Relaxed structures from a DFT study of W(NtBu)2(NMe2)2 adsorbed on dried amorphous SiO2, with strained, exposed Si and 1.4 free OH per nm²

They can include metastable forms and reference structures, such as a clean host or a free molecule. Learned potentials proposed many of the starting structures, and made any amorphous part.

A slab (H16O116Si58), relaxed in r2SCAN+rVV10 with the first 68 atoms held:
190
Lattice="16.9037 0 0 -0.0083 17.1644 0 0 0 27" pbc="T T F"
H 10.616 1.342 5
H 2.16 9.924 5
H 2.668 0.668 5.221
H 15.612 7.37 5.189
H 7.798 8.538 5.236
H 11.116 9.251 5.221
H 7.156 15.953 5.189
H 16.245 17.12 5.236
O 8.445 7.943 5.618
O 16.893 16.526 5.618
O 2.127 1.013 5.933
O 10.575 9.595 5.933
O 16.772 5.327 6.092
O 8.316 13.909 6.092
H 2.018 3.974 6.212
H 10.465 12.556 6.212
Si 10.798 1.415 6.449
Si 15.903 6.655 6.436
Si 2.342 9.997 6.449
Si 7.447 15.237 6.436
O 12.301 2.023 6.744
Si 9.534 8.569 6.654
O 3.845 10.605 6.744
Si 1.078 17.151 6.654
H 5.013 0.811 6.884
H 13.46 9.393 6.884
Si 1.007 4.649 7.027
Si 9.455 13.231 7.027
O 9.667 2.399 7.086
O 14.518 6.223 7.147
O 2.218 8.501 7.092
O 1.211 10.981 7.086
O 6.062 14.805 7.147
O 10.665 17.083 7.092
O 10.306 7.273 7.21
O 1.85 15.855 7.21
O 16.693 7.598 7.481
O 8.237 16.18 7.481
O 14.925 2.126 7.704
O 6.469 10.708 7.704
O 0.374 0.865 7.784
O 1.732 5.891 7.81
O 8.822 9.447 7.784
O 10.179 14.474 7.81
O 10.386 4.781 7.875
O 1.93 13.363 7.875
Si 13.327 1.973 8
O 0.263 3.551 7.951
Si 1.32 7.47 7.968
Si 4.871 10.555 8
O 8.71 12.133 7.951
Si 9.767 16.052 7.968
Si 16.445 2.143 8.301
Si 9.608 3.451 8.312
Si 10.825 6.255 8.346
Si 7.989 10.725 8.301
Si 1.152 12.034 8.312
Si 2.369 14.837 8.346
O 13.062 0.506 8.647
O 4.606 9.089 8.647
O 8.096 3.811 8.835
O 16.543 12.393 8.835
O 12.956 3.131 9.101
O 4.5 11.713 9.101
O 10.351 2.717 9.562
O 1.894 11.3 9.562
O 10.039 6.651 9.685
O 1.583 15.233 9.685
Si 5.151 0.891 8.355
Si 13.597 9.472 8.357
O 6.347 1.946 8.523
O 14.794 10.527 8.526
Si 13.981 6.535 8.634
Si 5.526 15.117 8.634
O 12.409 6.19 8.651
O 3.953 14.773 8.651
O 14.127 8.088 9.006
O 5.67 16.671 9.005
O 3.819 1.308 9.206
O 12.268 9.89 9.209
Si 7.025 2.903 9.606
O 14.956 5.731 9.642
O 1.292 7.813 9.551
Si 15.474 11.484 9.606
O 6.504 14.32 9.644
O 9.741 16.393 9.552
O 16.553 1.884 9.87
O 8.1 10.466 9.869
Si 13.179 0.194 10.275
O 5.829 3.767 10.28
Si 4.727 8.779 10.276
O 14.282 12.355 10.281
O 0.29 4.324 10.546
O 8.739 12.907 10.544
O 7.95 2.079 10.666
Si 13.239 3.12 10.682
O 6.174 8.219 10.727
O 16.398 10.661 10.667
Si 4.785 11.704 10.682
O 14.62 16.796 10.721
Si 3.33 1.353 10.764
Si 15.668 4.838 10.759
O 3.568 7.772 10.782
Si 11.775 9.936 10.768
Si 7.214 13.422 10.759
O 12.014 16.353 10.784
O 2.083 2.383 10.875
Si 0.52 2.741 10.922
O 14.81 3.458 10.875
O 10.53 10.965 10.876
Si 8.966 11.325 10.924
O 6.354 12.043 10.862
Si 9.543 2.311 10.956
Si 1.969 7.987 11.009
Si 1.088 10.893 10.955
Si 10.414 16.567 11.013
O 12.95 1.587 11.085
O 4.49 10.171 11.084
Si 10.08 7.341 11.163
O 11.295 8.445 11.231
Si 1.625 15.923 11.162
O 2.836 17.029 11.23
O 10.141 0.925 11.524
O 8.705 8.136 11.498
O 1.684 9.507 11.526
O 0.247 16.715 11.498
O 12.555 4.24 11.643
O 4.099 12.823 11.644
O 4.547 1.976 11.678
O 12.996 10.56 11.679
Si 5.239 3.467 11.766
Si 13.686 12.051 11.763
O 9.715 3.514 12.013
Si 7.164 8.058 12.012
O 1.258 12.095 12.013
Si 15.609 16.637 12.006
O 1.406 6.971 12.138
O 9.854 15.552 12.143
O 15.632 5.538 12.188
O 7.174 14.114 12.191
O 16.756 2.414 12.337
O 4.137 4.507 12.35
O 10.271 6.153 12.254
O 8.29 10.999 12.333
O 1.816 14.735 12.254
O 12.593 13.095 12.352
O 6.962 6.547 12.562
O 15.403 15.127 12.559
O 6.566 3.744 12.689
O 15.012 12.318 12.697
Si 9.963 4.752 13.024
Si 1.513 13.333 13.023
O 15.259 0.645 13.134
O 6.806 9.225 13.143
Si 15.362 2.302 13.217
Si 6.91 10.882 13.228
O 13.736 2.737 13.323
Si 12.893 4.178 13.278
O 5.282 11.318 13.319
Si 4.443 12.759 13.279
Si 6.95 5.166 13.42
Si 15.402 13.746 13.417
Si 15.618 5.08 13.748
Si 1.387 6.697 13.758
Si 7.166 13.658 13.752
Si 9.839 15.274 13.764
O 11.361 4.38 13.866
Si 4.069 4.915 13.948
O 8.54 4.949 13.869
O 2.907 12.96 13.865
O 0.087 13.53 13.867
O 13.957 5.234 13.98
Si 12.515 13.497 13.95
O 5.502 13.815 13.983
O 2.792 5.919 14.103
O 11.256 14.51 14.098
O 15.878 3.529 14.23
O 7.418 12.109 14.238
O 0.018 5.922 14.277
O 8.467 14.505 14.276
O 5.601 5.4 14.365
H 2.025 8.732 14.435
O 14.062 13.971 14.379
H 10.52 0.118 14.486
O 1.331 8.087 14.584
O 9.789 16.661 14.593
O 3.811 3.614 14.88
O 12.138 12.215 14.867
H 2.906 3.316 14.992
H 12.854 11.748 15.3

The free adsorbate (C12H30N4W), relaxed in r2SCAN+rVV10:
47
C12H30N4W
W 0.208 0.147 -0.7
C -3.519 0.884 0.428
C -2.717 -0.421 0.368
C -3.51 -1.484 -0.402
C -2.422 -0.918 1.786
N -1.492 -0.174 -0.337
H -3.73 1.246 -0.58
H -2.95 1.651 0.956
H -4.467 0.73 0.948
H -2.939 -2.413 -0.46
H -4.46 -1.69 0.096
H -3.716 -1.141 -1.417
H -1.84 -0.172 2.33
H -1.845 -1.843 1.747
H -3.349 -1.105 2.333
C 1.479 -1.418 2.564
C 1.983 -0.124 1.918
C 1.652 1.072 2.818
C 3.499 -0.209 1.7
N 1.35 0.058 0.643
H 0.403 -1.362 2.729
H 1.684 -2.269 1.912
H 1.973 -1.586 3.525
H 1.993 2 2.354
H 0.573 1.141 2.967
H 2.137 0.97 3.791
H 3.739 -1.057 1.056
H 4.02 -0.337 2.651
H 3.865 0.701 1.222
C 2.143 -1.484 -2.302
N 0.749 -1.181 -2.042
C -0.14 -1.993 -2.849
H 2.4 -1.284 -3.351
H 2.794 -0.88 -1.671
H 2.358 -2.544 -2.103
H -1.178 -1.767 -2.615
H 0.036 -3.063 -2.666
H 0.025 -1.812 -3.92
C -0.725 2.584 -2.194
N 0.328 1.978 -1.401
C 1.436 2.89 -1.193
H -1.56 1.897 -2.315
H -0.357 2.86 -3.192
H -1.097 3.5 -1.714
H 2.196 2.43 -0.567
H 1.092 3.814 -0.705
H 1.896 3.177 -2.148
